Relaxed structures from a DFT study of a free-standing (001) film of 6 cation layers cut from polar orthorhombic (Pca21) HfO2; polar axis c, bare, faces named by its polarization as cut

They can include metastable forms, forms that only their symmetry keeps from distorting, and reference structures, such as a clean host or a free molecule. Many lattices were held, and may come from another functional. Learned potentials proposed many of the starting structures, and made any amorphous part.

A film (12 Hf and 24 O atoms), relaxed in r2SCAN+rVV10:
36
Lattice="5.0147 0 0 0 5.2247 0 0 0 28.5" pbc="T T F"
O 4.596 1.695 7.009
O 0.422 4.307 7.009
Hf 0.923 0.698 8.031
Hf 4.095 3.311 8.03
O 2.443 2.013 8.829
O 2.574 4.626 8.83
O 0.018 2.153 9.48
O 5 4.766 9.48
Hf 3.525 0.802 10.281
Hf 1.493 3.415 10.281
O 2.945 2.527 11.33
O 2.074 5.139 11.331
O 4.57 0.729 12.061
O 0.447 3.342 12.06
Hf 3.974 2.462 13.106
Hf 1.043 5.074 13.106
O 2.474 1.138 13.985
O 2.543 3.751 13.985
O 0.036 1.236 14.516
O 4.982 3.849 14.516
Hf 1.467 2.526 15.394
Hf 3.55 5.138 15.394
O 2.954 1.646 16.44
O 2.064 4.258 16.44
O 0.436 2.462 17.169
O 4.58 5.074 17.17
Hf 4 1.574 18.22
Hf 1.018 4.186 18.22
O 2.492 0.223 19.021
O 2.525 2.835 19.02
O 0.067 0.364 19.67
O 4.95 2.977 19.67
Hf 1.587 1.679 20.471
Hf 3.43 4.291 20.471
O 2.931 0.684 21.491
O 2.085 3.297 21.49

A film (12 Hf and 24 O atoms), relaxed in r2SCAN+rVV10:
36
Lattice="5.0147 0 0 0 5.2247 0 0 0 29.2" pbc="T T F"
O 3.976 3.68 6.993
O 1.73 0.994 7.364
Hf 0.16 4.972 7.913
Hf 2.871 2.428 8.16
O 1.369 3.644 8.655
O 4.434 1.317 9.072
O 4.039 4.018 9.559
O 2.159 1.721 10.119
Hf 0.481 2.844 10.479
Hf 3.297 0.235 10.862
O 1.647 4.321 11.22
O 4.855 1.334 11.812
O 4.366 3.863 12.129
O 2.574 0.879 12.78
Hf 0.877 4.994 13.089
Hf 3.721 2.39 13.495
O 2.027 3.487 13.805
O 0.247 1.265 14.461
O 4.76 3.962 14.739
O 2.979 1.74 15.395
Hf 1.286 2.838 15.705
Hf 4.13 0.233 16.111
O 2.432 4.348 16.42
O 0.64 1.365 17.071
O 0.151 3.893 17.389
O 3.359 0.906 17.98
Hf 1.709 4.992 18.338
Hf 4.525 2.383 18.722
O 2.846 3.506 19.081
O 0.967 1.209 19.641
O 0.572 3.91 20.128
O 3.637 1.582 20.545
Hf 2.134 2.799 21.04
Hf 4.846 0.255 21.287
O 3.275 4.233 21.836
O 1.03 1.546 22.207

A film (12 Hf and 24 O atoms), relaxed in r2SCAN+rVV10:
36
Lattice="5.0147 0 0 0 5.2247 0 0 0 29.2" pbc="T T F"
O 2.731 2.369 6.998
O 0.263 4.787 7.246
Hf 1.5 1.086 7.882
Hf 3.971 3.552 8.12
O 2.743 5.037 8.68
O 0.035 1.945 9.024
O 2.518 2.244 9.581
O 4.823 4.342 9.962
Hf 3.624 0.736 10.453
Hf 1.105 3.073 10.838
O 2.321 4.674 11.295
O 0.061 1.462 11.766
O 2.585 1.863 12.156
O 0.308 3.879 12.636
Hf 1.518 0.286 13.075
Hf 4.021 2.589 13.493
O 2.82 4.217 13.922
O 0.068 0.994 14.427
O 2.557 1.408 14.773
O 4.82 3.409 15.278
Hf 3.619 5.037 15.707
Hf 1.107 2.116 16.126
O 2.317 3.747 16.565
O 0.04 0.539 17.044
O 2.564 0.939 17.434
O 0.304 2.952 17.905
Hf 1.52 4.553 18.363
Hf 4.016 1.666 18.748
O 2.817 3.285 19.238
O 0.108 0.158 19.619
O 2.59 0.458 20.177
O 4.897 2.59 20.52
Hf 3.67 4.076 21.08
Hf 1.126 1.317 21.318
O 2.363 2.841 21.955
O 4.909 0.034 22.202
